Relaxed structures from a DFT study of an O vacancy near the interface of amorphous Al2O3 on amorphous InGaZn4O7

They can include metastable forms and reference structures, such as a clean host or a free molecule. Learned potentials proposed many of the starting structures, and made any amorphous part.

A periodic cell (Al52Ga11In11O154Zn44, charge -1, net moment 1 μB), relaxed in r2SCAN:
272
Lattice="11 0 0 0 11 0 0 0 25.5228" pbc="T T T"
Al 3.638 1.344 0.042
O 5.524 3.864 0.141
Zn 3.567 4.383 0.062
Zn 0.58 1.321 0.236
O 8.581 7.731 0.181
Al 10.696 4.562 0.359
Zn 2.224 6.963 0.434
Zn 5.096 8.636 0.389
Ga 6.668 0.485 0.511
Zn 10.529 7.888 0.478
O 7.027 9.715 0.582
In 7.588 5.797 0.676
O 3.215 8.834 0.811
Zn 8.659 2.285 1.436
O 6.039 7.196 1.415
O 2.997 5.573 1.472
O 3.971 1.863 1.699
O 10.447 1.527 1.838
O 6.909 1.343 2.12
O 7.814 3.984 2.057
O 10.875 4.449 2.146
O 0.889 7.568 2.095
In 7.76 8.435 2.144
In 5.774 3.189 2.229
Zn 4.479 6.541 2.366
Zn 1.356 5.666 2.65
O 8.752 6.604 2.619
Zn 2.354 8.875 2.682
Zn 10.736 10.874 2.832
Ga 3.059 0.933 3.043
O 9.55 9.345 2.969
O 1.688 10.67 3.024
Zn 0.342 2.754 3.185
O 4.997 4.915 3.272
Zn 10.478 7.634 3.542
O 3.809 7.884 3.642
In 8.996 4.8 3.688
O 6.955 9.563 3.678
Zn 6.337 0.605 3.848
O 2.181 2.418 3.811
O 4.425 10.975 3.818
O 5.505 2.522 4.351
In 3.561 3.841 4.457
O 1.984 5.39 4.511
Zn 5.252 8.966 4.471
Ga 8.661 9.993 4.629
O 10.22 3.311 4.734
O 10.28 0.144 4.814
O 0.973 8.378 4.804
Zn 5.745 5.787 4.868
O 10.043 6.224 5.119
Zn 2.624 7.249 5.098
O 7.568 5.029 5.289
Zn 1.021 10.333 5.285
O 7.664 0.413 5.379
O 6.367 7.407 5.623
Zn 4.297 0.594 5.669
O 8.96 8.599 5.808
Zn 9.431 1.599 5.894
In 0.489 4.67 5.911
Ga 8.154 6.836 5.944
O 4.596 4.64 6.065
O 2.439 0.378 6.173
In 6.455 3.256 6.171
O 4.973 9.776 6.237
In 10.82 7.922 6.554
O 3.268 7.726 6.848
Zn 6.607 10.795 6.912
O 5.41 1.477 7.031
Zn 1.499 1.74 7.066
O 8.201 2.49 7.144
Zn 5.364 8.139 7.263
Zn 2.924 9.649 7.339
O 0.827 9.54 7.373
O 0.573 6.22 7.526
O 10.692 1.486 7.592
O 8.678 6.856 7.778
Zn 4.613 5.083 7.969
O 6.206 4.037 8.202
Zn 2.358 6.831 8.258
Ga 1.809 3.896 8.355
O 6.725 9.589 8.418
Zn 9.688 2.889 8.545
Zn 4.222 1.238 8.55
O 5.527 6.728 8.564
Zn 0.049 10.82 8.586
O 2.551 2.202 8.817
Zn 6.981 2.353 8.769
Zn 7.247 5.632 8.842
O 3.846 10.352 8.928
Zn 10.194 5.747 8.957
O 3.024 5.092 9.092
In 8.339 8.503 9.146
O 8.744 4.491 9.356
O 0.342 3.981 9.459
O 9.517 10.145 9.671
O 5.667 1.413 9.923
O 2.384 7.735 9.903
O 8.542 2.055 10.067
Zn 5.683 10.251 10.056
O 1.158 0.001 10.211
O 10.412 7.165 10.275
O 7.492 7.107 10.446
Zn 5.49 7.301 10.402
In 2.835 9.646 10.679
Ga 8.558 0.383 10.8
In 2.118 1.752 10.91
Ga 8.402 3.698 11.098
Ga 1.061 7.284 11.064
Zn 3.43 5.123 11.154
O 4.752 8.877 11.257
O 7.168 10.381 11.331
Ga 5.385 2.492 11.374
O 6.581 3.915 11.357
Zn 0.388 4.419 11.383
Zn 10.787 10.012 11.375
O 3.683 3.206 11.498
Zn 8.951 6.966 11.739
O 3.427 0.358 11.816
O 9.581 4.954 11.847
O 4.893 6.145 11.939
O 1.17 8.844 12.04
O 1.681 5.786 12.053
O 9.774 0.436 12.168
O 0.72 2.675 12.165
O 9.368 8.661 12.664
Zn 6.438 5.327 12.758
O 8.441 2.648 12.878
Zn 4.708 7.855 12.969
Zn 7.708 9.591 13.002
O 5.607 1.641 13.119
Ga 10.171 1.994 13.114
Al 4.085 0.554 13.409
O 7.972 6.242 13.612
Zn 10.989 8.607 13.68
Zn 9.642 5.298 13.791
O 2.987 7.546 13.872
Zn 4.295 3.278 14.038
Al 1.986 6.08 14
Ga 7.093 2.432 14.098
Zn 1.561 2.699 14.121
O 6.311 8.333 14.1
O 2.713 4.44 14.22
O 0.203 6.691 14.224
O 3.181 1.678 14.319
O 6.17 4.085 14.325
O 4.203 10.003 14.327
O 0.175 1.27 14.423
O 10.52 3.754 14.385
O 7.191 10.645 14.597
O 1.22 9.638 14.83
Al 2.839 8.933 14.934
Al 7.548 7.328 14.965
Al 5.765 9.771 15.245
Al 0.354 0.012 15.55
O 7.782 1.897 15.755
O 9.018 7.837 15.846
Al 8.113 0.187 15.965
Al 5.882 4.783 16.044
O 4.334 5.705 16.001
O 1.81 6.014 15.98
Al 0.179 6.719 16.047
O 9.701 10.43 15.952
O 4.581 3.26 16.148
Al 10.749 3.781 16.102
Al 2.948 4.446 16.13
O 6.805 6.382 16.23
O 1.482 3.262 16.252
O 5.312 0.168 16.55
O 10.095 5.428 16.587
O 3.171 8.427 16.582
O 6.34 8.905 16.693
O 7.385 4.162 16.972
Al 9.72 8.972 16.964
O 0.898 0.535 17.059
Al 4.824 1.793 17.09
O 0.321 8.197 17.066
O 9.84 2.87 17.236
Al 3.499 6.496 17.401
Al 1.61 2.001 17.52
Al 7.951 2.538 17.514
Al 8.534 5.38 17.53
O 7.726 0.015 17.716
Al 6.41 7.462 17.789
Al 1.914 8.66 17.828
O 3.278 1.538 17.935
O 3.055 4.731 17.922
Al 6.067 10.251 17.973
O 6.156 2.334 18.193
O 5.014 6.558 18.433
O 7.771 6.606 18.568
O 2.414 7.203 18.624
O 9.475 9.435 18.667
O 2.214 10.041 18.841
O 1.086 2.939 18.919
O 8.775 1.904 19.089
Al 10.189 3.076 19.097
O 9.163 4.579 19.085
O 5.98 8.823 19.076
Al 8.932 0.142 19.235
O 5.084 0.134 19.33
Al 3.325 0.35 19.253
Al 2.505 4.183 19.479
Al 5.736 3.09 19.712
O 6.452 4.684 20.046
O 3.937 3.096 20.094
O 1.134 5.293 20.073
Al 8.182 5.625 20.15
Al 5.192 5.927 20.075
O 0.729 8.41 20.148
Al 10.002 8.506 20.061
O 10.677 0.252 20.262
Al 2.027 6.96 20.338
Al 1.183 10.142 20.43
O 9.341 6.992 20.459
O 3.57 5.573 20.63
Al 5.045 8.636 20.572
O 7.757 10.802 20.557
O 2.45 0.417 20.799
Al 6.106 0.339 20.869
O 10.526 3.029 20.938
O 3.315 8.329 20.982
O 5.904 2.064 21.141
O 5.867 7.15 21.183
Al 0.573 4.354 21.426
O 9.523 9.181 21.643
Al 10.746 1.428 21.669
O 5.307 9.973 21.666
Al 4.25 2.623 21.843
O 2.195 3.75 22.039
O 8.383 5.54 22.019
O 1.841 6.636 22.146
Al 9.042 7.29 22.189
Al 8.411 10.476 22.232
O 0.955 10.059 22.368
O 9.24 1.119 22.523
Al 3.292 5.325 22.51
Al 2.354 0.309 22.597
O 3.969 1.136 22.771
O 4.723 4.077 22.797
Al 2.984 8.057 22.763
O 1.072 1.613 22.927
O 6.845 0.317 22.993
O 10.796 4.803 22.965
O 7.645 7.928 23.009
Al 5.987 7.207 23.087
O 4.225 6.815 23.153
Al 8.965 4.574 23.341
O 10.453 7.483 23.271
O 7.562 3.37 23.383
Al 10.628 9.297 23.393
Al 5.08 10.549 23.395
O 3.268 9.828 23.492
Al 7.909 1.654 23.555
Al 0.837 6.348 23.676
Al 1.653 3.254 23.779
O 8.974 9.935 23.901
Al 6.048 4.208 23.986
O 2.288 5.075 24.088
O 5.765 8.855 24.099
O 6.552 5.866 24.198
O 1.965 7.84 24.251
Al 7.718 8.868 24.569
O 3.041 2.73 24.749
Al 2.137 9.549 25.032
O 5.065 0.399 25.086
O 0.412 3.146 25.113
O 9.092 4.72 25.119
O 0.313 9.514 25.099
O 8.03 1.474 25.278
O 0.348 6.131 25.433
O 2.195 0.313 25.478

A periodic cell (Al52Ga11In11O154Zn44), relaxed in r2SCAN:
272
Lattice="11 0 0 0 11 0 0 0 25.5228" pbc="T T T"
Al 3.639 1.349 0.013
O 5.518 3.891 0.147
Zn 3.56 4.396 0.05
Zn 0.564 1.323 0.156
O 8.569 7.724 0.165
Al 10.689 4.574 0.347
Zn 2.207 6.965 0.424
Zn 5.086 8.626 0.384
Ga 6.655 0.474 0.513
Zn 10.514 7.897 0.498
O 7.008 9.704 0.574
In 7.569 5.785 0.679
O 3.207 8.836 0.805
Zn 8.646 2.27 1.419
O 6.014 7.184 1.405
O 2.985 5.581 1.452
O 3.986 1.843 1.672
O 10.44 1.501 1.765
O 7.785 3.957 2.024
O 6.9 1.327 2.117
O 10.876 4.444 2.126
O 0.884 7.563 2.115
In 7.756 8.411 2.115
In 5.758 3.171 2.216
Zn 4.459 6.528 2.36
Zn 1.354 5.654 2.639
O 8.682 6.555 2.576
Zn 2.366 8.86 2.668
Zn 10.721 10.844 2.735
O 9.57 9.293 2.904
Ga 3.067 0.925 3.015
O 1.684 10.659 2.994
Zn 0.323 2.723 3.139
O 4.955 4.887 3.251
In 8.985 4.769 3.64
Zn 10.499 7.623 3.582
O 3.812 7.881 3.635
O 6.968 9.56 3.624
O 2.179 2.416 3.737
Zn 6.302 0.6 3.849
O 4.398 10.973 3.836
O 5.493 2.523 4.311
Zn 5.297 8.925 4.429
In 3.531 3.825 4.486
O 2.011 5.403 4.473
O 10.059 3.188 4.566
Ga 8.674 9.978 4.562
O 10.288 0.109 4.729
Zn 5.769 5.745 4.804
O 0.981 8.383 4.853
O 10.059 6.18 5.053
Zn 2.624 7.229 5.094
Zn 1.046 10.35 5.136
O 7.694 0.409 5.298
O 7.577 4.993 5.262
O 6.384 7.371 5.538
Zn 4.216 0.473 5.726
O 8.993 8.564 5.709
Zn 9.435 1.596 5.776
In 0.506 4.54 5.877
Ga 8.172 6.815 5.864
O 4.641 4.62 6.047
In 6.456 3.219 6.123
O 2.336 0.331 6.181
O 5.104 9.752 6.182
In 10.814 7.866 6.581
Zn 1.463 2.036 6.807
O 3.27 7.724 6.846
Zn 6.68 10.811 6.869
O 5.434 1.438 6.971
O 8.176 2.394 7.088
Zn 5.312 8.137 7.193
Zn 2.73 9.606 7.347
O 0.654 6.144 7.466
O 10.73 1.501 7.55
O 0.76 9.402 7.591
O 8.766 6.867 7.689
Zn 4.79 5.153 7.9
O 6.353 4.061 8.174
Zn 2.375 6.744 8.24
O 2.709 2.256 8.3
Zn 9.643 2.813 8.427
Zn 4.205 1.107 8.479
O 5.706 6.789 8.476
O 6.856 9.746 8.465
Zn 0.125 10.916 8.588
Zn 6.957 2.278 8.69
Zn 7.456 5.611 8.753
O 3.864 10.231 8.823
Zn 10.485 5.624 8.981
In 8.391 8.496 9.039
O 3.342 5.23 9.176
Ga 2.429 3.669 9.321
O 8.971 4.429 9.317
O 0.714 4.093 9.683
O 9.564 10.124 9.683
O 5.641 1.416 9.852
O 2.427 7.631 9.928
O 8.53 2.03 10.042
Zn 5.712 10.245 10.066
O 1.231 0.052 10.281
O 10.469 7.092 10.287
Zn 5.618 7.254 10.347
O 7.598 7.072 10.357
In 2.882 9.573 10.573
Ga 8.546 0.347 10.752
O 3.498 3.214 11.035
Ga 8.415 3.664 11.058
Ga 1.083 7.274 11.095
Ga 5.308 2.545 11.235
Zn 3.469 5.399 11.212
O 4.809 8.792 11.177
O 6.572 3.908 11.327
Zn 10.79 9.949 11.316
O 7.124 10.47 11.402
In 2.072 1.544 11.491
Zn 0.353 4.47 11.546
O 3.712 0.226 11.63
Zn 8.98 6.963 11.707
O 9.506 4.95 11.896
O 5.013 6.167 11.995
O 1.198 8.854 12.03
O 1.727 5.824 12.147
O 9.739 0.333 12.168
O 0.518 2.678 12.228
O 9.366 8.617 12.7
Zn 6.506 5.265 12.803
O 8.393 2.618 12.891
Zn 4.791 7.912 12.95
Zn 7.768 9.675 13.026
O 5.489 1.799 13.087
Ga 10.058 1.873 13.113
Al 4.131 0.547 13.281
O 2.861 1.702 13.598
O 7.951 6.268 13.668
Zn 0.006 8.605 13.69
Zn 9.627 5.368 13.848
O 3.077 7.593 13.901
Zn 4.237 3.245 14.033
Ga 7.065 2.399 14.13
Al 2.066 6.125 14.069
O 6.349 8.459 14.1
Zn 1.365 2.841 14.211
O 2.698 4.438 14.242
O 0.298 6.728 14.316
O 4.214 10.123 14.334
O 6.17 4.059 14.41
O 0.025 1.338 14.521
O 10.542 3.897 14.499
O 7.163 10.807 14.586
O 1.226 9.719 14.768
Al 2.853 9.02 14.915
Al 7.577 7.438 14.963
Al 5.777 9.855 15.273
Al 0.316 0.023 15.564
O 7.784 1.958 15.799
O 9.054 7.835 15.863
Al 8.107 0.24 16.005
O 4.193 2.886 15.952
Al 6.066 4.941 16.013
O 9.668 10.431 15.965
O 4.394 5.475 16.09
O 1.953 6.044 16.063
Al 0.306 6.741 16.128
Al 10.739 3.834 16.208
Al 2.979 4.291 16.172
O 6.715 6.556 16.183
O 1.439 3.235 16.309
O 5.293 0.17 16.593
O 3.21 8.569 16.553
O 6.46 9.003 16.699
O 10.223 5.494 16.753
O 7.479 4.287 16.963
Al 9.738 8.977 16.981
O 0.897 0.514 17.07
Al 4.743 1.757 17.134
O 0.375 8.264 17.066
O 9.806 2.922 17.313
Al 3.477 6.35 17.433
Al 7.929 2.604 17.536
Al 1.576 1.975 17.6
Al 8.662 5.416 17.653
O 7.722 0.108 17.756
Al 6.397 7.516 17.78
Al 1.99 8.701 17.817
O 3.236 1.524 18.037
O 3.06 4.621 17.976
Al 6.089 10.295 18.006
O 6.085 2.478 18.116
O 5.008 6.562 18.415
O 7.761 6.638 18.557
O 2.422 7.2 18.595
O 9.465 9.463 18.672
O 2.245 10.039 18.893
O 1.041 2.924 18.982
O 8.714 1.956 19.148
O 5.924 8.845 19.056
Al 10.155 3.09 19.177
O 9.161 4.614 19.191
Al 8.928 0.183 19.258
Al 3.349 0.342 19.332
O 5.127 0.204 19.355
Al 2.488 4.153 19.562
Al 5.717 3.11 19.716
O 6.432 4.705 20.052
O 1.107 5.312 20.064
Al 5.169 5.941 20.062
Al 9.988 8.533 20.07
O 3.935 3.078 20.15
Al 8.124 5.667 20.199
O 0.716 8.417 20.158
O 10.675 0.283 20.269
Al 2.003 6.974 20.321
O 9.295 7.032 20.47
Al 1.179 10.148 20.455
O 3.552 5.569 20.622
Al 5.026 8.642 20.571
O 7.765 10.79 20.569
O 2.444 0.419 20.845
Al 6.135 0.355 20.924
O 10.495 3.051 21
O 3.302 8.326 20.974
O 5.947 2.093 21.147
O 5.861 7.158 21.166
Al 0.528 4.408 21.438
Al 10.748 1.442 21.698
O 9.539 9.204 21.662
O 5.288 9.979 21.659
Al 4.309 2.611 21.872
O 2.144 3.793 22.025
O 8.352 5.577 22.044
O 1.823 6.648 22.139
Al 9.035 7.319 22.204
Al 8.417 10.478 22.246
O 0.942 10.077 22.393
O 9.237 1.122 22.54
Al 3.271 5.334 22.504
Al 2.351 0.316 22.632
O 3.984 1.135 22.788
O 4.708 4.085 22.81
Al 2.97 8.059 22.755
O 6.831 0.328 22.962
O 1.075 1.625 22.952
O 10.762 4.858 22.974
O 7.626 7.966 22.992
O 4.215 6.819 23.137
Al 5.976 7.219 23.079
O 10.438 7.507 23.289
O 7.547 3.386 23.385
Al 8.944 4.597 23.351
Al 10.619 9.314 23.415
Al 5.068 10.535 23.396
Al 7.892 1.668 23.546
O 3.263 9.825 23.488
Al 0.818 6.367 23.676
Al 1.652 3.275 23.769
O 8.963 9.947 23.92
Al 6.039 4.229 23.991
O 2.276 5.09 24.085
O 5.746 8.855 24.094
O 6.545 5.886 24.199
O 1.951 7.85 24.246
Al 7.706 8.87 24.568
O 3.04 2.745 24.739
Al 2.131 9.551 25.028
O 5.063 0.391 25.078
O 0.403 3.165 25.089
O 9.078 4.724 25.126
O 0.305 9.525 25.124
O 8 1.472 25.265
O 2.193 0.322 25.436
O 0.337 6.149 25.437

A periodic cell (Al52Ga11In11O154Zn44), relaxed in r2SCAN:
272
Lattice="11 0 0 0 11 0 0 0 25.5228" pbc="T T T"
O 2.207 0.306 -0.001
Al 3.647 1.343 0.054
Zn 3.577 4.387 0.056
Zn 0.584 1.311 0.213
O 5.542 3.881 0.16
O 8.583 7.724 0.183
Al 10.704 4.562 0.361
Zn 2.237 6.949 0.418
Zn 5.105 8.631 0.38
Ga 6.682 0.481 0.509
Zn 10.537 7.893 0.46
O 7.03 9.71 0.582
In 7.588 5.794 0.663
O 3.227 8.819 0.816
Zn 8.671 2.287 1.427
O 6.046 7.184 1.419
O 2.999 5.57 1.476
O 3.984 1.87 1.712
O 10.459 1.53 1.838
O 6.92 1.339 2.122
O 7.829 3.981 2.066
O 0.891 7.569 2.103
In 7.769 8.431 2.13
In 5.788 3.182 2.226
O 10.878 4.45 2.152
Zn 4.479 6.539 2.359
Zn 1.356 5.678 2.644
O 8.756 6.607 2.635
Zn 2.36 8.87 2.672
Zn 10.748 10.869 2.817
O 9.554 9.352 2.941
Ga 3.065 0.925 3.041
O 1.694 10.665 3.027
Zn 0.352 2.75 3.178
O 4.993 4.906 3.263
Zn 10.471 7.639 3.546
O 3.81 7.873 3.644
In 9.015 4.8 3.686
O 6.952 9.554 3.659
Zn 6.325 0.598 3.845
O 2.191 2.414 3.812
O 4.422 10.975 3.827
O 5.517 2.529 4.335
In 3.565 3.833 4.451
O 1.994 5.377 4.498
Zn 5.271 8.935 4.469
Ga 8.656 9.989 4.599
O 10.216 3.29 4.715
O 10.275 0.133 4.799
O 0.955 8.353 4.816
Zn 5.746 5.763 4.859
O 10.068 6.177 5.116
Zn 2.615 7.246 5.095
O 7.572 5.019 5.279
Zn 0.992 10.299 5.294
O 7.665 0.404 5.361
O 6.355 7.383 5.613
Zn 4.279 0.529 5.691
O 8.97 8.552 5.717
Zn 9.431 1.583 5.889
In 0.497 4.645 5.906
Ga 8.139 6.822 5.935
O 4.593 4.624 6.055
O 2.42 0.326 6.176
In 6.448 3.235 6.168
O 5.019 9.754 6.223
In 10.79 7.881 6.566
O 3.257 7.733 6.842
Zn 6.622 10.792 6.911
O 5.396 1.462 7.008
Zn 1.503 1.701 7.075
O 8.193 2.47 7.132
Zn 5.358 8.142 7.27
O 0.776 9.521 7.371
Zn 2.861 9.624 7.379
O 0.58 6.193 7.527
O 10.687 1.479 7.579
O 8.706 6.887 7.755
Zn 4.619 5.072 7.966
O 6.213 4.034 8.182
Zn 2.359 6.821 8.253
Ga 1.809 3.895 8.36
O 6.743 9.586 8.415
Zn 4.228 1.23 8.549
Zn 9.69 2.878 8.542
O 5.533 6.721 8.551
Zn 0.034 10.818 8.592
O 2.549 2.197 8.781
Zn 6.989 2.361 8.778
Zn 7.251 5.631 8.848
O 3.841 10.343 8.913
Zn 10.199 5.737 8.967
O 3.028 5.09 9.074
In 8.348 8.504 9.177
O 8.745 4.485 9.338
O 0.34 3.967 9.453
O 9.516 10.151 9.676
O 5.673 1.406 9.912
O 2.367 7.747 9.882
O 8.545 2.054 10.06
Zn 5.689 10.244 10.055
O 1.164 0.001 10.198
O 10.4 7.175 10.262
O 7.494 7.086 10.435
Zn 5.488 7.289 10.396
In 2.839 9.642 10.684
Ga 8.559 0.387 10.809
In 2.119 1.749 10.903
Ga 8.403 3.694 11.098
Ga 1.052 7.289 11.054
Zn 3.428 5.117 11.17
O 4.757 8.869 11.244
O 6.579 3.915 11.336
O 7.177 10.364 11.322
Ga 5.384 2.488 11.367
O 3.679 3.198 11.445
Zn 0.394 4.413 11.387
Zn 10.794 10.024 11.387
Zn 8.947 6.962 11.749
O 3.437 0.356 11.804
O 9.584 4.952 11.834
O 4.897 6.141 11.933
O 1.68 5.79 12.035
O 1.173 8.846 12.033
O 9.78 0.448 12.167
O 0.727 2.672 12.161
O 9.375 8.665 12.649
Zn 6.437 5.316 12.758
O 8.438 2.646 12.865
Zn 4.716 7.853 12.97
Zn 7.713 9.589 13.008
O 5.612 1.641 13.105
Ga 10.175 2.005 13.125
Al 4.094 0.547 13.401
O 7.976 6.241 13.6
Zn 10.99 8.603 13.68
Zn 9.645 5.293 13.787
O 2.99 7.542 13.861
Al 1.988 6.078 14
Ga 7.098 2.427 14.097
Zn 1.573 2.688 14.121
Zn 4.307 3.269 14.069
O 6.321 8.331 14.095
O 2.72 4.436 14.207
O 0.199 6.684 14.208
O 3.193 1.671 14.311
O 6.177 4.081 14.324
O 4.21 9.996 14.319
O 0.188 1.26 14.415
O 10.507 3.738 14.377
O 7.194 10.648 14.592
O 1.224 9.63 14.826
Al 2.844 8.926 14.931
Al 7.556 7.323 14.963
Al 5.77 9.77 15.244
Al 0.359 0.006 15.547
O 7.788 1.895 15.751
O 9.036 7.828 15.835
O 9.705 10.425 15.948
Al 8.119 0.186 15.963
Al 5.887 4.782 16.049
O 4.336 5.704 15.998
O 1.802 6.008 15.961
Al 0.17 6.718 16.035
Al 10.748 3.772 16.096
Al 2.943 4.453 16.127
O 1.484 3.259 16.243
O 4.588 3.258 16.152
O 6.81 6.379 16.226
O 5.317 0.163 16.547
O 10.095 5.419 16.575
O 3.178 8.419 16.579
O 6.357 8.903 16.69
O 7.389 4.158 16.976
Al 9.726 8.968 16.963
O 0.904 0.531 17.055
Al 4.83 1.79 17.094
O 0.326 8.191 17.064
O 9.844 2.863 17.236
Al 3.515 6.497 17.406
Al 1.614 1.999 17.515
Al 7.955 2.532 17.516
Al 8.543 5.37 17.533
O 7.732 0.019 17.716
Al 6.422 7.459 17.788
Al 1.92 8.655 17.825
O 3.281 1.538 17.934
O 3.055 4.735 17.917
Al 6.074 10.247 17.968
O 6.161 2.33 18.197
O 5.028 6.551 18.433
O 7.783 6.603 18.565
O 2.426 7.203 18.627
O 9.48 9.433 18.667
O 2.217 10.036 18.84
O 1.092 2.938 18.915
O 8.782 1.902 19.095
Al 10.197 3.072 19.098
O 9.176 4.577 19.087
O 5.985 8.821 19.074
Al 8.939 0.14 19.236
Al 3.326 0.346 19.248
O 5.086 0.129 19.323
Al 2.508 4.179 19.471
Al 5.743 3.091 19.715
O 3.942 3.101 20.096
O 6.461 4.684 20.054
O 1.145 5.288 20.079
Al 5.201 5.927 20.078
Al 10.007 8.504 20.062
Al 8.192 5.621 20.15
O 0.735 8.404 20.153
O 10.684 0.246 20.267
Al 2.035 6.958 20.34
Al 1.191 10.137 20.428
O 9.344 6.991 20.464
O 3.58 5.576 20.638
Al 5.05 8.64 20.572
O 7.763 10.801 20.561
O 2.457 0.417 20.798
Al 6.108 0.338 20.85
O 10.539 3.023 20.943
O 3.321 8.333 20.988
O 5.906 2.059 21.144
O 5.871 7.153 21.188
Al 0.584 4.349 21.43
Al 10.755 1.423 21.672
O 9.531 9.179 21.65
O 5.314 9.98 21.666
Al 4.254 2.623 21.844
O 8.393 5.536 22.026
O 2.204 3.746 22.053
O 1.848 6.634 22.153
Al 9.049 7.287 22.192
Al 8.416 10.474 22.235
O 0.968 10.054 22.37
O 9.249 1.116 22.53
Al 3.3 5.326 22.512
Al 2.363 0.305 22.593
O 3.973 1.139 22.781
O 4.728 4.073 22.81
Al 2.99 8.058 22.765
O 1.078 1.604 22.944
O 6.855 0.312 23.015
O 10.808 4.797 22.975
O 7.652 7.923 23.013
Al 5.992 7.208 23.084
O 4.23 6.815 23.164
Al 8.976 4.569 23.343
O 10.456 7.482 23.283
O 7.571 3.368 23.395
Al 10.635 9.298 23.388
Al 5.089 10.559 23.394
O 3.276 9.833 23.505
Al 7.918 1.651 23.558
Al 0.841 6.346 23.675
Al 1.661 3.251 23.785
O 8.983 9.932 23.907
Al 6.057 4.207 23.988
O 2.297 5.077 24.1
O 5.773 8.855 24.099
O 6.556 5.867 24.207
O 1.967 7.844 24.255
Al 7.723 8.867 24.564
O 3.045 2.729 24.768
Al 2.148 9.55 25.037
O 5.074 0.403 25.098
O 0.417 3.143 25.122
O 9.097 4.715 25.128
O 0.321 9.524 25.103
O 8.046 1.473 25.285
O 0.355 6.131 25.44
